Relaxed structures from a DFT study of these cases:
- MoCl5 adsorbed on a full inhibitor layer of butylphosphonic acid (bound by BuPO3H2 → PC4H10O3* + ½ H2; 5.4 per nm²) on bare Cu(111)
- the reaction MoCl5 → MoCl4* + Cl* at a full inhibitor layer of butylphosphonic acid (bound by BuPO3H2 → PC4H10O3* + ½ H2; 5.4 per nm²) on bare Cu(111)
- the reaction [C4H9O3P]H* + MoCl5 → [C4H9O3P]MoCl4* + HCl at a full inhibitor layer of butylphosphonic acid (bound by BuPO3H2 → PC4H10O3* + ½ H2; 5.4 per nm²) on bare Cu(111)
- MoCl5 adsorbed on a full inhibitor layer of butylphosphonic acid (bound by BuPO3H2 → PC4H10O3* + ½ H2; 5.4 per nm²), less one molecule per cell, on bare Cu(111)
- the reaction [C4H10O3P]* + MoCl5 → Cl* + [C4H10O3P]MoCl4* at a full inhibitor layer of butylphosphonic acid (bound by BuPO3H2 → PC4H10O3* + ½ H2; 5.4 per nm²), less one molecule per cell, on bare Cu(111)
- the reaction MoCl5 → MoCl4* + Cl* at a full inhibitor layer of butylphosphonic acid (bound by BuPO3H2 → PC4H10O3* + ½ H2; 5.4 per nm²), less one molecule per cell, on bare Cu(111)

They can include metastable forms and reference structures, such as a clean host or a free molecule. Learned potentials proposed many of the starting structures, and made any amorphous part.

A slab (C32Cl5Cu108H80MoO24P8, net moment 1.5 μB), relaxed in r2SCAN+rVV10 with the first 54 atoms held:
258
Lattice="13.0813 0 0 -6.5407 11.3288 0 0 0 32.5" pbc="T T F"
Cu 2.907 0 6
Cu 7.267 0 6
Cu 11.628 0 6
Cu 0.727 1.259 6
Cu 5.087 1.259 6
Cu 9.448 1.259 6
Cu -1.454 2.518 6
Cu 2.907 2.518 6
Cu 7.267 2.518 6
Cu 0.727 3.776 6
Cu 5.087 3.776 6
Cu 9.448 3.776 6
Cu -1.454 5.035 6
Cu 2.907 5.035 6
Cu 7.267 5.035 6
Cu -3.634 6.294 6
Cu 0.727 6.294 6
Cu 5.087 6.294 6
Cu -1.454 7.553 6
Cu 2.907 7.553 6
Cu 7.267 7.553 6
Cu -3.634 8.811 6
Cu 0.727 8.811 6
Cu 5.087 8.811 6
Cu -5.814 10.07 6
Cu -1.453 10.07 6
Cu 2.907 10.07 6
Cu 1.454 0 8.056
Cu 5.814 0 8.056
Cu 10.174 0 8.056
Cu -0.727 1.259 8.056
Cu 3.634 1.259 8.056
Cu 7.994 1.259 8.056
Cu 1.454 2.518 8.056
Cu 5.814 2.518 8.056
Cu 10.174 2.518 8.056
Cu -0.727 3.776 8.056
Cu 3.634 3.776 8.056
Cu 7.994 3.776 8.056
Cu -2.907 5.035 8.056
Cu 1.454 5.035 8.056
Cu 5.814 5.035 8.056
Cu -0.727 6.294 8.056
Cu 3.634 6.294 8.056
Cu 7.994 6.294 8.056
Cu -2.907 7.553 8.056
Cu 1.454 7.553 8.056
Cu 5.814 7.553 8.056
Cu -5.087 8.811 8.056
Cu -0.727 8.811 8.056
Cu 3.634 8.811 8.056
Cu -2.907 10.07 8.056
Cu 1.454 10.07 8.056
Cu 5.814 10.07 8.056
Cu 4.352 0.008 10.144
Cu 2.191 1.238 10.092
Cu 10.878 1.242 10.084
Cu -0.018 2.495 10.071
Cu 4.366 2.494 10.085
Cu 8.728 2.513 10.129
Cu 2.172 3.761 10.089
Cu 6.545 3.775 10.115
Cu -0.004 5.003 10.12
Cu 4.351 5.036 10.093
Cu 8.715 5.009 10.084
Cu -2.178 6.259 10.087
Cu 6.521 6.29 10.119
Cu -0.001 7.524 10.075
Cu 8.71 7.569 10.089
Cu -2.203 8.815 10.09
Cu 2.167 8.764 10.091
Cu 4.359 10.035 10.079
Cu -0.004 10.074 10.082
Cu 2.163 11.315 10.074
Cu 6.53 11.285 10.072
Cu 6.534 1.257 10.152
Cu 10.905 3.76 10.16
Cu 2.167 6.278 10.17
Cu 4.33 7.523 10.166
Cu 6.518 8.8 10.164
Cu -4.384 10.059 10.173
Cu 0.733 1.189 12.011
Cu -3.601 6.318 12.015
Cu -1.465 7.542 12.039
Cu 0.693 8.797 12.048
Cu 2.888 10.008 12.021
Cu 5.038 11.256 12.045
Cu 9.433 1.187 12.115
Cu 11.625 2.441 12.141
Cu 2.899 2.455 12.078
Cu 7.277 2.55 12.143
Cu 0.728 3.657 12.104
Cu 5.105 3.771 12.054
Cu 2.886 5.016 12.13
Cu 7.277 5.029 12.128
Cu 7.27 7.573 12.132
Cu -1.44 10.069 12.094
Cu 2.909 0.001 12.183
Cu 5.134 1.238 12.244
Cu 9.5 3.746 12.198
Cu -1.459 5.011 12.211
Cu 0.697 6.235 12.165
Cu 5.082 6.251 12.195
Cu -3.602 8.813 12.209
Cu 5.036 8.768 12.182
Cu 0.745 11.306 12.159
Cu 2.821 7.516 12.315
Cu 7.233 10.047 12.261
O 3.65 3.54 13.636
O 8.244 6.127 13.667
O 11.798 0.91 13.764
O -0.328 5.619 13.892
O 0.138 9.145 13.892
O 8.594 0.438 14.002
O 7.692 2.795 14.031
O 2.783 0.07 14.126
O 0.657 3.307 14.102
O 4.48 8.626 14.075
O 10.018 4.429 14.185
O 5.153 6.19 14.225
O -3.16 8.948 14.205
O 5.155 1.642 14.295
O 1.961 7.456 14.324
O 6.789 10.3 14.272
P 4.428 2.883 14.809
P 0.353 4.617 14.842
P 9.201 5.596 14.765
H -3.012 7.651 14.82
P 12.591 0.175 14.864
P 8.355 1.71 14.86
H 0.637 2.023 14.92
H 9.947 3.124 14.906
H 5.343 4.868 14.915
H 1.868 6.158 14.93
P 5.109 7.548 14.945
P 1.073 8.55 14.945
H 6.739 8.916 14.915
H 2.094 10.455 14.936
H 5.035 0.256 14.995
P -3.185 10.283 14.978
O -2.893 6.708 15.219
O 6.582 7.99 15.299
O 9.735 2.249 15.377
O 5.423 3.953 15.357
O 1.691 5.233 15.359
O -1.727 10.695 15.414
O 0.51 1.199 15.493
O 1.979 9.68 15.557
H 2.642 1.767 15.872
H -1.417 3.549 15.933
H 7.559 4.381 15.943
H -0.627 7.258 15.907
H 4.26 10.342 15.895
H 6.795 0.47 16.141
C 3.356 2.528 16.186
C 8.251 5.18 16.213
C 4.997 11.07 16.239
H 2.805 3.459 16.346
C -0.658 4.256 16.273
H 3.333 6.818 16.293
C 0.084 7.98 16.319
H -4.99 9.537 16.288
H 11.001 0.67 16.448
C 7.451 1.314 16.356
H 7.648 6.079 16.384
H -1.183 5.179 16.537
C 4.258 7.352 16.51
C -4.05 10.033 16.521
H 6.814 2.182 16.55
H -0.503 8.869 16.575
H 3.967 8.352 16.845
H -4.305 11.025 16.904
H 0.628 2.783 17.199
H 5.399 5.658 17.245
H -2.915 8.293 17.161
H 4.576 1.158 17.342
H 9.649 3.941 17.301
H 1.301 6.507 17.333
H 6.163 9.607 17.336
H 8.947 0.145 17.385
C 4.07 2.119 17.478
C 0.069 3.674 17.488
C 9.046 4.836 17.473
C 5.732 10.6 17.498
C 8.328 1.025 17.576
C 5.026 6.619 17.613
C 0.776 7.433 17.57
C -3.298 9.227 17.585
H 9.008 1.864 17.738
H 4.845 2.853 17.726
H 9.745 5.648 17.707
H -6.509 11.272 17.701
H 0.796 4.397 17.868
H 5.902 7.207 17.909
H 1.534 8.139 17.927
H -2.432 9.794 17.936
H -0.602 10.894 17.943
H 11.4 2.633 18.153
H -1.055 6.557 18.266
H 2.264 1.35 18.356
H 7.342 3.883 18.363
H 8.016 8.318 18.39
H 3.268 5.775 18.507
H 3.964 9.926 18.546
C 3.086 2.02 18.638
C -0.925 3.301 18.584
H 0.777 9.986 18.564
C 8.112 4.608 18.657
C -0.245 7.174 18.676
C 4.838 10.562 18.734
C 7.503 0.784 18.832
H 2.626 3.002 18.796
C 4.129 6.376 18.824
C -4.218 8.91 18.76
C 0.13 10.844 18.752
H 10.982 0.236 18.93
H -1.463 4.2 18.905
H 7.578 5.541 18.868
H 6.858 1.649 19.029
H -0.708 8.123 18.963
H -4.647 9.845 19.136
H 3.718 7.333 19.169
H 0.216 1.702 19.5
H -3.11 7.221 19.552
H 8.191 0.725 19.68
H 9.323 3.165 19.746
H 5.238 4.711 19.667
H 0.822 5.558 19.66
H -0.408 10.652 19.683
H 4.145 0.533 19.814
C -0.288 2.627 19.79
H 5.93 9.031 19.819
C 3.727 1.536 19.928
C 8.819 4.121 19.913
C 0.34 6.505 19.91
C -3.527 8.171 19.895
C 4.84 5.682 19.975
C 5.59 10.062 19.959
H 4.541 2.196 20.236
H 9.572 4.839 20.247
H 6.473 10.677 20.15
H 0.453 3.273 20.265
H 5.678 6.28 20.342
H -2.708 8.759 20.317
H 1.081 7.145 20.389
H -1.04 2.372 20.54
H 3.004 1.502 20.745
H 8.115 3.973 20.733
H -0.437 6.302 20.651
H -4.226 7.954 20.706
H 4.162 5.516 20.813
H 4.964 10.099 20.848
Cl 2.306 9.397 20.99
Cl 9.786 0.866 22.245
Cl 6.585 1.219 22.186
Cl -0.507 9.394 22.523
Mo 1.394 10.77 22.56
Cl 1.89 10.324 24.676

A slab (C32Cl5Cu108H80MoO24P8, net moment 1.6 μB), relaxed in r2SCAN+rVV10 with the first 54 atoms held:
258
Lattice="13.0813 0 0 -6.5407 11.3288 0 0 0 32.5" pbc="T T F"
Cu 2.907 0 6
Cu 7.267 0 6
Cu 11.628 0 6
Cu 0.727 1.259 6
Cu 5.087 1.259 6
Cu 9.448 1.259 6
Cu -1.454 2.518 6
Cu 2.907 2.518 6
Cu 7.267 2.518 6
Cu 0.727 3.776 6
Cu 5.087 3.776 6
Cu 9.448 3.776 6
Cu -1.454 5.035 6
Cu 2.907 5.035 6
Cu 7.267 5.035 6
Cu -3.634 6.294 6
Cu 0.727 6.294 6
Cu 5.087 6.294 6
Cu -1.454 7.553 6
Cu 2.907 7.553 6
Cu 7.267 7.553 6
Cu -3.634 8.811 6
Cu 0.727 8.811 6
Cu 5.087 8.811 6
Cu -5.814 10.07 6
Cu -1.453 10.07 6
Cu 2.907 10.07 6
Cu 1.454 0 8.056
Cu 5.814 0 8.056
Cu 10.174 0 8.056
Cu -0.727 1.259 8.056
Cu 3.634 1.259 8.056
Cu 7.994 1.259 8.056
Cu 1.454 2.518 8.056
Cu 5.814 2.518 8.056
Cu 10.174 2.518 8.056
Cu -0.727 3.776 8.056
Cu 3.634 3.776 8.056
Cu 7.994 3.776 8.056
Cu -2.907 5.035 8.056
Cu 1.454 5.035 8.056
Cu 5.814 5.035 8.056
Cu -0.727 6.294 8.056
Cu 3.634 6.294 8.056
Cu 7.994 6.294 8.056
Cu -2.907 7.553 8.056
Cu 1.454 7.553 8.056
Cu 5.814 7.553 8.056
Cu -5.087 8.811 8.056
Cu -0.727 8.811 8.056
Cu 3.634 8.811 8.056
Cu -2.907 10.07 8.056
Cu 1.454 10.07 8.056
Cu 5.814 10.07 8.056
Cu 2.188 1.236 10.081
Cu 10.872 1.244 10.085
Cu -0.025 2.494 10.068
Cu 4.363 2.489 10.08
Cu 8.723 2.516 10.147
Cu 2.17 3.758 10.084
Cu 6.547 3.767 10.118
Cu 0.002 5.004 10.116
Cu 4.351 5.027 10.085
Cu 8.723 5.009 10.087
Cu -2.167 6.279 10.119
Cu 6.526 6.282 10.109
Cu -0.012 7.514 10.08
Cu 4.334 7.518 10.149
Cu 8.71 7.56 10.09
Cu -2.197 8.803 10.121
Cu 2.174 8.767 10.081
Cu 4.361 10.037 10.074
Cu -0.011 10.08 10.077
Cu -2.191 11.326 10.149
Cu 2.164 11.323 10.074
Cu 6.528 11.283 10.071
Cu 6.53 1.261 10.152
Cu 10.898 3.763 10.158
Cu 2.171 6.278 10.17
Cu 6.521 8.793 10.16
Cu -4.386 10.05 10.161
Cu 0.726 1.186 12.002
Cu -3.6 6.31 12.032
Cu 0.735 8.824 12.004
Cu 2.888 10.023 12.02
Cu 5.032 11.27 12.043
Cu 9.425 1.199 12.134
Cu 2.894 2.449 12.065
Cu 11.623 2.437 12.143
Cu 0.73 3.646 12.097
Cu 5.101 3.754 12.052
Cu 2.893 5.004 12.126
Cu 7.272 5.006 12.115
Cu -1.443 7.541 12.14
Cu 7.26 7.559 12.13
Cu -1.437 10.094 12.122
Cu 5.118 1.242 12.239
Cu 7.278 2.542 12.175
Cu 9.506 3.746 12.229
Cu -1.451 5 12.18
Cu 0.724 6.211 12.171
Cu 5.084 6.234 12.161
Cu -3.625 8.807 12.197
Cu 5.037 8.765 12.161
Cu -3.648 11.321 12.162
Cu 0.746 11.317 12.151
Cu 2.838 7.521 12.301
Cu 7.204 10.046 12.256
O 3.584 3.561 13.635
O 8.147 6.07 13.651
O -0.351 8.629 13.703
O 11.604 0.886 13.808
O -0.459 5.445 13.894
O 8.476 0.362 14.021
O 4.286 8.493 14.001
O 2.581 0.067 14.091
O 7.531 2.689 14.101
O 0.615 3.174 14.089
O 5.127 6.117 14.18
O 1.713 7.301 14.248
O -3.501 8.903 14.215
O 5 1.603 14.282
O 9.844 4.306 14.254
O 6.606 10.267 14.253
H 1.664 10.333 14.716
P 4.327 2.867 14.81
P 0.222 4.451 14.845
P 9.088 5.535 14.765
H -3.183 7.591 14.8
P 0.683 8.299 14.805
P 12.401 0.123 14.881
H 4.848 0.199 14.891
P 8.171 1.593 14.93
H 0.527 1.905 14.95
H 5.317 4.8 14.908
H 1.689 6.014 14.94
P 4.973 7.464 14.901
H 6.553 8.921 14.899
P -3.396 10.262 14.928
H 9.741 3.011 15.065
O -2.946 6.643 15.104
O -1.877 10.585 15.21
O 6.396 7.998 15.303
O 1.417 9.569 15.324
O 5.349 3.901 15.379
O 1.51 5.126 15.422
O 9.504 2.155 15.548
O 0.314 1.125 15.555
H 2.504 1.796 15.851
H -1.484 3.247 15.914
H -0.829 6.905 15.938
H 4.097 10.216 15.85
H 6.444 0.409 15.997
H 7.456 4.455 16.122
C 3.242 2.528 16.177
C -0.806 4.034 16.248
H 3.214 6.589 16.172
C -0.204 7.743 16.246
C 4.808 10.955 16.233
H 2.72 3.474 16.348
C 8.164 5.272 16.268
C 7.217 1.085 16.354
H 7.579 6.196 16.352
C 4.073 7.211 16.424
H -0.891 8.575 16.437
H -5.114 9.595 16.391
H 10.775 0.53 16.458
H -1.42 4.913 16.457
C -4.183 10.143 16.532
H 6.717 1.988 16.72
H 3.672 8.183 16.729
H -4.461 11.163 16.809
H 2.165 11.021 17.112
H 5.303 5.623 17.245
H 4.382 1.092 17.342
H 0.585 2.739 17.27
H 1.231 6.552 17.335
H 6.023 9.514 17.31
H -3.101 5.619 17.4
H -3.125 8.462 17.414
C 7.979 0.409 17.499
C 3.935 2.084 17.47
C -0.068 3.579 17.508
C 9.031 5.088 17.521
C 0.602 7.428 17.505
C 5.528 10.472 17.497
C 4.849 6.564 17.574
H 4.754 2.766 17.722
H 9.274 4.029 17.651
H 1.271 8.26 17.743
C -3.365 9.506 17.656
H -2.411 10.032 17.766
H -0.047 10.23 17.818
H 6.314 11.185 17.767
H 0.573 4.385 17.878
H 5.672 7.216 17.887
H 8.529 1.161 18.072
H 11.332 2.42 18.182
H 2.09 1.414 18.335
H 3.115 5.626 18.409
H -1.074 6.414 18.383
H 3.751 9.649 18.372
C 0.456 11.004 18.41
C 2.934 2.054 18.619
C -1.047 3.154 18.598
H 8.171 6.7 18.641
H 6.224 0.379 18.734
H 2.513 3.058 18.743
C -0.33 7.163 18.684
C 4.566 10.319 18.668
C 8.36 5.627 18.778
C 3.921 6.287 18.752
H -1.654 4.015 18.894
H 7.388 5.149 18.913
H -0.893 8.076 18.903
H -5.052 8.976 18.885
H 4.094 11.284 18.881
C -4.131 9.564 18.976
H 3.436 7.223 19.054
H -4.452 10.597 19.152
H 1.841 9.626 19.365
H 0.172 1.647 19.576
C 1.111 10.391 19.637
H 5.087 4.703 19.678
H 0.933 5.755 19.749
H 4.002 0.605 19.829
C -0.359 2.57 19.823
H 5.676 8.799 19.752
C 3.528 1.584 19.934
C 4.628 5.659 19.941
H -2.88 5.856 19.907
C 0.393 6.687 19.935
C 5.234 9.784 19.925
Cl 7 2.661 19.988
C 9.215 5.395 20.014
H -3.023 8.031 20.035
H 0.372 3.268 20.24
H 9.364 4.327 20.176
C -3.315 9.074 20.161
H 1.633 11.155 20.216
H 4.297 2.272 20.285
H 5.425 6.306 20.317
H 1.119 7.426 20.278
H -2.402 9.665 20.279
H 0.37 9.927 20.291
H 6.033 10.45 20.261
H -1.081 2.341 20.607
H 2.764 1.502 20.71
H 4.517 9.688 20.742
H 3.936 5.48 20.766
H -0.308 6.506 20.752
H 8.748 5.803 20.912
H -3.88 9.151 21.092
Cl 9.549 1.896 21.814
Mo 7.4 2.387 22.342
Cl 5.907 0.713 22.409
Cl 6.668 4.493 22.648
Cl 7.889 2.175 24.59

A slab (C32Cl5Cu108H80MoO24P8, net moment 1.6 μB), relaxed in r2SCAN+rVV10 with the first 54 atoms held:
258
Lattice="13.0813 0 0 -6.5407 11.3288 0 0 0 32.5" pbc="T T F"
Cu 2.907 0 6
Cu 7.267 0 6
Cu 11.628 0 6
Cu 0.727 1.259 6
Cu 5.087 1.259 6
Cu 9.448 1.259 6
Cu -1.454 2.518 6
Cu 2.907 2.518 6
Cu 7.267 2.518 6
Cu 0.727 3.776 6
Cu 5.087 3.776 6
Cu 9.448 3.776 6
Cu -1.454 5.035 6
Cu 2.907 5.035 6
Cu 7.267 5.035 6
Cu -3.634 6.294 6
Cu 0.727 6.294 6
Cu 5.087 6.294 6
Cu -1.454 7.553 6
Cu 2.907 7.553 6
Cu 7.267 7.553 6
Cu -3.634 8.811 6
Cu 0.727 8.811 6
Cu 5.087 8.811 6
Cu -5.814 10.07 6
Cu -1.453 10.07 6
Cu 2.907 10.07 6
Cu 1.454 0 8.056
Cu 5.814 0 8.056
Cu 10.174 0 8.056
Cu -0.727 1.259 8.056
Cu 3.634 1.259 8.056
Cu 7.994 1.259 8.056
Cu 1.454 2.518 8.056
Cu 5.814 2.518 8.056
Cu 10.174 2.518 8.056
Cu -0.727 3.776 8.056
Cu 3.634 3.776 8.056
Cu 7.994 3.776 8.056
Cu -2.907 5.035 8.056
Cu 1.454 5.035 8.056
Cu 5.814 5.035 8.056
Cu -0.727 6.294 8.056
Cu 3.634 6.294 8.056
Cu 7.994 6.294 8.056
Cu -2.907 7.553 8.056
Cu 1.454 7.553 8.056
Cu 5.814 7.553 8.056
Cu -5.087 8.811 8.056
Cu -0.727 8.811 8.056
Cu 3.634 8.811 8.056
Cu -2.907 10.07 8.056
Cu 1.454 10.07 8.056
Cu 5.814 10.07 8.056
Cu 8.714 0.004 10.079
Cu 2.194 1.247 10.116
Cu 10.904 1.246 10.131
Cu 6.537 1.272 10.102
Cu -0.024 2.5 10.087
Cu 4.331 2.512 10.133
Cu 8.687 2.51 10.124
Cu 2.174 3.731 10.114
Cu 6.525 3.757 10.115
Cu 10.898 3.756 10.112
Cu -0.008 5.024 10.125
Cu 4.372 5.03 10.111
Cu 8.706 5.024 10.084
Cu -2.184 6.278 10.102
Cu 2.167 6.277 10.115
Cu 6.524 6.287 10.138
Cu -0.008 7.502 10.08
Cu 4.357 7.514 10.11
Cu 8.704 7.55 10.114
Cu -2.191 8.792 10.12
Cu 2.185 8.78 10.072
Cu 6.527 8.778 10.147
Cu -4.369 10.043 10.14
Cu -0.005 10.06 10.057
Cu 4.357 10.052 10.1
Cu -2.199 11.313 10.077
Cu 6.524 11.291 10.106
Cu 0.743 1.255 12.016
Cu 0.699 8.76 12.005
Cu 2.828 10.046 12.039
Cu 7.287 0.013 12.079
Cu 5.026 1.296 12.075
Cu 9.406 1.327 12.109
Cu 0.754 3.753 12.099
Cu 9.42 3.793 12.113
Cu -1.455 5.032 12.137
Cu 2.923 4.979 12.085
Cu 7.283 5.004 12.123
Cu 9.448 6.246 12.09
Cu -1.429 7.507 12.114
Cu 2.881 7.488 12.133
Cu 5.053 8.761 12.123
Cu -1.471 10.041 12.08
Cu -3.638 11.289 12.144
Cu -1.451 2.523 12.169
Cu 5.078 3.763 12.156
Cu 0.791 6.226 12.225
Cu 5.097 6.201 12.226
Cu 7.281 7.482 12.198
Cu -3.609 8.761 12.201
Cu 7.257 9.98 12.151
Cu 5.056 11.287 12.152
Cu 7.228 2.554 12.27
Cu 2.917 2.542 12.37
O 3.79 8.251 13.746
Cl 5.794 0.059 13.792
O 0.618 1.204 13.873
O -0.823 8.054 13.944
O 2.223 10.429 13.911
O 6.503 3.18 14.109
O -1.486 5.168 14.065
O 7.616 7.225 14.09
O 7.22 9.981 14.147
O 4.71 11.008 14.066
O 11.532 2.654 14.173
O 9.432 1.382 14.291
O 5.082 6.21 14.275
O 1.086 6.42 14.262
O -3.32 8.422 14.309
H 10.223 2.031 14.399
H -2.336 8.296 14.429
O 3.174 2.411 14.484
H 3.022 0.923 14.642
P 3.325 11.228 14.631
O -3.872 11.298 14.607
P 1.089 0.022 14.689
H 1.549 9.38 14.669
H 0.817 4.867 14.786
H 6.237 9.046 14.805
P -1.109 3.94 14.87
P 0.262 7.541 14.918
P 4.561 7.526 14.874
O 8.77 3.695 14.989
O 0.476 3.947 14.988
H 4.488 5.002 14.962
P 8.791 7.349 15.044
H 8.985 4.696 15.113
O 9.507 6.062 15.285
O 1.149 8.736 15.342
P 7.317 3.241 15.417
O 5.641 8.5 15.414
O 3.911 4.523 15.64
P 3.624 3.016 15.806
H 6.689 5.464 15.964
H 12.434 0.338 16.133
O 7.355 1.911 16.206
C 0.428 0.434 16.305
H 0.617 1.511 16.339
O 4.84 2.247 16.348
H 2.937 6.454 16.253
H -1.104 6.242 16.38
C 3.602 7.306 16.369
H 2.97 8.19 16.419
H -5.022 9.095 16.444
H 4.045 10.029 16.438
Cl -1.623 10.496 16.43
C 3.298 10.828 16.372
H 10.504 3.119 16.495
C -1.844 3.927 16.517
C 6.82 4.549 16.55
C -0.483 7.127 16.48
H -2.441 4.838 16.569
H -1.169 7.967 16.627
C 8.336 8.062 16.629
H 2.32 10.379 16.566
H 1.549 3.452 16.912
H 7.418 7.546 16.926
H 5.849 4.292 16.963
C 2.51 3.03 17.196
H 10.955 1.159 17.265
H 8.66 5.341 17.356
C 10.101 0.515 17.489
Mo 5.888 1.004 17.5
H 2.383 1.987 17.486
H -2.845 8.613 17.49
H 9.228 1.162 17.599
C 4.457 7.215 17.638
H 1.141 7.927 17.636
H 5.243 7.974 17.598
H -4.616 10.941 17.627
C -5.697 11.107 17.615
C 7.829 4.726 17.695
H 1.06 6.171 17.687
H 4.96 6.247 17.68
C 0.453 7.084 17.689
C -3.695 7.981 17.749
H 6.9 10.13 17.701
H -0.435 2.866 17.776
C -0.994 3.802 17.774
H -0.254 4.604 17.83
H -3.316 6.959 17.841
H 8.249 3.757 17.971
H 3.216 4.857 18.094
C 3.154 3.801 18.362
H 4.179 3.453 18.514
Cl 0.652 10.619 18.462
H 12.481 0.922 18.712
H 6.91 6.386 18.703
H 4.78 10.554 18.711
C 0.447 0.639 18.813
H 1.006 1.572 18.777
H 3.022 8.327 18.772
H 3.068 10.252 18.808
C 3.806 11.051 18.777
H 10.435 3.04 18.908
H -2.514 4.773 18.924
C 7.179 5.352 18.925
C 3.648 7.442 18.907
H -0.926 8.141 18.895
Cl 4.078 0.649 18.995
C -1.921 3.855 18.986
H -1.099 6.406 19.018
C -0.359 7.211 18.97
H -4.598 9.48 18.972
H 6.238 4.836 19.133
H 2.953 6.616 19.067
C -4.244 8.463 19.093
Cl 6.691 2.261 19.274
H 7.963 7.87 19.374
H 1.415 4.102 19.598
C 2.406 3.644 19.681
H 2.25 2.582 19.877
H 9.003 5.818 20.008
H 5.204 8.476 20
H -2.432 9.182 20.038
C 10.222 0.513 20.067
H 9.238 0.985 20.125
C 4.526 7.629 20.135
H 10.979 1.291 20.158
C 8.057 5.301 20.166
C 0.464 7.242 20.248
C -3.234 8.467 20.232
C -5.879 11.324 20.175
C -1.22 3.797 20.334
H 5.137 6.746 20.332
H 1.135 8.104 20.256
H 6.664 10.376 20.262
H -0.574 2.92 20.415
H 8.282 4.267 20.436
H 1.072 6.341 20.367
H -2.783 7.485 20.392
H -4.822 11.131 20.363
H -0.597 4.678 20.498
H 3.345 5.303 20.737
C 3.172 4.233 20.856
H 3.787 11.181 20.93
H 0.298 0.652 20.968
H 4.145 3.745 20.953
H 7.565 5.773 21.019
H 3.925 7.823 21.026
H -1.949 3.752 21.145
H -0.186 7.322 21.122
H -3.719 8.763 21.164
H 2.629 4.088 21.792
